Relaxed surfaces of U2SeB2O11 (P-1)

Miller indices refer to the conventional cell with roughly a = 21.4 Å, b = 10.7 Å, c = 4.2 Å, alpha = 78.6°, beta = 89.7°, gamma = 92.0°. A slab's termination, or an adsorbate's site, needn't be the most stable one. Unless it was free, the lattice is the bulk crystal's, which may come from another functional.

A (100) slab (8 B, 44 O, 4 Se and 8 U atoms), relaxed in r2SCAN+rVV10 with the first 32 atoms held:
64
Lattice="4.2099 0 0 -2.0912 10.519 0 0 0 34.1473" pbc="T T F"
O 2.004 6.688 12.897
O 2.021 9.619 13.001
O 2.336 3.466 13.384
B 1.614 2.298 13.526
O 0.234 2.41 13.476
B -0.492 3.578 13.506
O 2.065 1.081 13.797
O -0.056 4.793 13.822
U 4.096 0.029 14.492
U 1.991 5.847 14.451
O -0.153 6.863 15.165
O -0.141 9.577 15.268
O 1.865 8.186 15.634
O -0.127 0.981 15.987
O 1.98 4.92 15.959
Se 0.243 8.184 16.176
O 1.975 6.766 18.197
O 1.982 9.61 18.283
O 0.211 2.436 18.659
O 2.316 3.485 18.703
B 1.59 2.318 18.764
B -0.514 3.602 18.786
O 2.031 1.092 19.026
O -0.071 4.818 19.072
U 4.073 0.064 19.746
U 1.962 5.898 19.725
O -0.184 6.945 20.376
O -0.156 9.638 20.56
O 1.838 8.205 20.957
O -0.129 1.103 21.184
O 1.938 4.99 21.246
Se 0.199 8.218 21.452
Se 1.701 2.512 7.772
O -0.066 5.539 7.902
O 2.042 9.7 7.929
O 0.045 2.483 8.197
O 2.052 1.059 8.575
O 2.064 3.695 8.944
U 4.121 0.129 9.414
U -0.08 4.8 9.503
O 1.964 5.899 10.044
O -0.15 9.618 10.135
B 2.405 7.112 10.358
O 1.682 8.28 10.419
B 0.301 8.391 10.366
O -0.42 7.217 10.462
O -0.102 1.115 10.872
O -0.093 4.055 11.106
Se 1.495 2.705 23.141
O -0.241 5.844 23.336
O 1.825 9.783 23.386
O -0.146 2.7 23.647
O 1.851 1.245 23.965
O 1.881 3.922 24.279
U 3.923 0.336 24.804
U -0.268 4.99 24.89
O 1.768 6.122 25.472
O -0.332 9.813 25.525
B 2.218 7.324 25.781
B 0.115 8.598 25.806
O -0.609 7.429 25.898
O 1.495 8.49 25.956
O 3.914 1.269 26.286
O -0.285 4.248 26.477

A (100) slab (8 B, 44 O, 4 Se and 8 U atoms), relaxed in r2SCAN+rVV10 with the first 32 atoms held:
64
Lattice="4.2099 0 0 -2.0912 10.519 0 0 0 34.2604" pbc="T T F"
O 1.975 6.766 13.01
O 1.982 9.61 13.096
O 0.211 2.436 13.472
O 2.316 3.485 13.516
B 1.59 2.318 13.577
B -0.514 3.602 13.599
O 2.031 1.092 13.839
O -0.071 4.818 13.885
U 1.962 5.898 14.538
U 4.073 0.064 14.559
O -0.184 6.945 15.189
O -0.156 9.638 15.373
O 1.838 8.205 15.77
O -0.129 1.103 15.998
O 1.938 4.99 16.059
Se 0.199 8.218 16.265
Se 1.501 2.687 17.995
O -0.239 5.914 18.201
O 1.829 9.802 18.263
O -0.139 2.699 18.49
O 1.856 1.266 18.888
O 1.884 3.96 19.071
U 3.927 0.322 19.701
U -0.263 5.006 19.722
O 1.77 6.087 20.375
O -0.331 9.813 20.421
B 2.213 7.303 20.662
O -0.616 7.42 20.744
B 0.11 8.587 20.683
O 1.488 8.469 20.789
O 3.927 1.294 21.165
O -0.275 4.139 21.25
O 1.942 9.71 7.709
O 1.945 6.709 7.908
O 0.154 2.407 8.255
O 2.26 3.47 8.265
B 1.536 2.3 8.383
B -0.569 3.572 8.405
O 1.984 1.088 8.656
O -0.119 4.774 8.724
U 1.929 10.501 9.272
U 1.929 5.823 9.419
O -0.223 9.476 9.949
O -0.21 6.77 10.236
O 1.798 8.2 10.492
O 4.008 0.876 10.806
O 1.918 4.805 10.872
Se 0.177 8.224 11.044
Se 1.523 2.681 23.216
O -0.218 6.1 23.388
O 1.902 10.029 23.454
O -0.098 2.705 23.769
O 1.91 4.135 24.024
O 1.922 1.429 24.311
U -0.229 5.082 24.841
U 3.981 0.404 24.988
O 1.818 6.131 25.536
O -0.284 9.817 25.604
B 2.268 7.333 25.855
B 0.164 8.605 25.877
O -0.561 7.435 25.995
O 1.545 8.498 26.005
O -0.245 4.196 26.353
O 3.968 1.194 26.551

A (100) slab (16 B, 88 O, 8 Se and 16 U atoms), relaxed in r2SCAN+rVV10 with the first 65 atoms held:
128
Lattice="4.2099 0 0 -2.0912 10.519 0 0 0 54.8959" pbc="T T F"
Se 0.243 8.184 16.176
O 1.975 6.766 18.197
O 1.982 9.61 18.283
O 0.211 2.436 18.659
O 2.316 3.485 18.703
B 1.59 2.318 18.764
B -0.514 3.602 18.786
O 2.031 1.092 19.026
O -0.071 4.818 19.072
U 4.073 0.064 19.746
U 1.962 5.898 19.725
O -0.184 6.945 20.376
O -0.156 9.638 20.56
O 1.838 8.205 20.957
O -0.129 1.103 21.184
O 1.938 4.99 21.246
Se 0.199 8.218 21.452
Se 1.501 2.687 23.182
O -0.239 5.914 23.388
O 1.829 9.802 23.45
O -0.139 2.699 23.677
O 1.856 1.266 24.075
O 1.884 3.96 24.258
U 3.927 0.322 24.888
U -0.263 5.006 24.909
O 1.77 6.087 25.562
O -0.331 9.813 25.608
B 2.213 7.303 25.849
O -0.616 7.42 25.931
B 0.11 8.587 25.87
O 1.488 8.469 25.975
O 3.927 1.294 26.351
O -0.275 4.139 26.437
Se 1.457 2.721 28.459
O 1.826 9.924 28.647
O -0.281 5.985 28.675
O -0.166 2.719 29
O 1.841 1.328 29.367
O 1.853 4.042 29.469
U 3.904 0.357 30.142
U -0.291 5.058 30.184
O 1.755 6.112 30.813
O -0.366 9.824 30.838
B 2.191 7.327 31.128
B 0.085 8.607 31.108
O 1.465 8.495 31.158
O -0.637 7.439 31.251
O 3.888 1.285 31.633
O -0.305 4.217 31.737
O 1.795 6.881 33.645
O 1.811 9.812 33.75
O 2.127 3.659 34.132
O 0.025 2.603 34.224
B 1.405 2.491 34.274
B -0.701 3.771 34.255
O 1.856 1.274 34.545
O -0.266 4.986 34.57
U 3.887 0.222 35.241
U 1.781 6.04 35.199
O -0.363 7.056 35.914
O -0.351 9.77 36.016
O 1.656 8.379 36.383
O 3.874 1.174 36.736
O 1.771 5.112 36.708
Se 0.033 8.377 36.924
Se 1.695 2.507 7.812
O -0.075 5.48 7.942
O 2.035 9.662 7.948
O 0.037 2.465 8.229
O 2.044 1.025 8.559
O 2.056 3.645 9.031
U 4.112 0.106 9.422
U -0.089 4.771 9.556
O 1.956 5.88 10.067
O -0.158 9.6 10.15
B 2.396 7.093 10.378
O 1.672 8.261 10.437
B 0.292 8.374 10.384
O -0.429 7.2 10.482
O -0.111 1.108 10.87
O -0.101 4.065 11.177
O 2.007 6.627 12.922
O 2.019 9.594 12.974
O 2.33 3.447 13.432
B 1.61 2.274 13.539
O 0.229 2.382 13.493
B -0.495 3.552 13.553
O 2.064 1.05 13.774
O -0.058 4.753 13.916
U 4.094 0 14.472
U 1.991 5.818 14.496
O -0.152 6.847 15.188
O -0.142 9.555 15.235
O 1.868 8.179 15.633
O -0.13 0.943 15.974
O 1.982 4.915 16.021
O 1.789 6.964 38.876
O 1.797 9.792 38.991
O 0.024 2.625 39.356
O 2.128 3.675 39.405
B 1.402 2.506 39.459
B -0.701 3.793 39.48
O 1.843 1.278 39.717
O -0.258 5.012 39.757
U 3.887 0.259 40.446
U 1.774 6.097 40.405
O -0.374 7.15 41.037
O -0.342 9.842 41.274
O 1.652 8.389 41.633
O 3.894 1.321 41.871
O 1.747 5.201 41.935
Se 0.013 8.403 42.137
Se 1.298 2.909 43.817
O -0.436 6.04 44.023
O 1.628 9.98 44.05
O -0.342 2.901 44.325
O 1.654 1.443 44.63
O 1.685 4.118 44.965
U 3.726 0.532 45.469
U -0.463 5.184 45.576
O 1.572 6.317 46.158
O -0.528 10.008 46.188
B 2.022 7.521 46.459
B -0.081 8.796 46.475
O -0.805 7.627 46.577
O 1.299 8.688 46.623
O 3.717 1.461 46.954
O -0.48 4.439 47.162
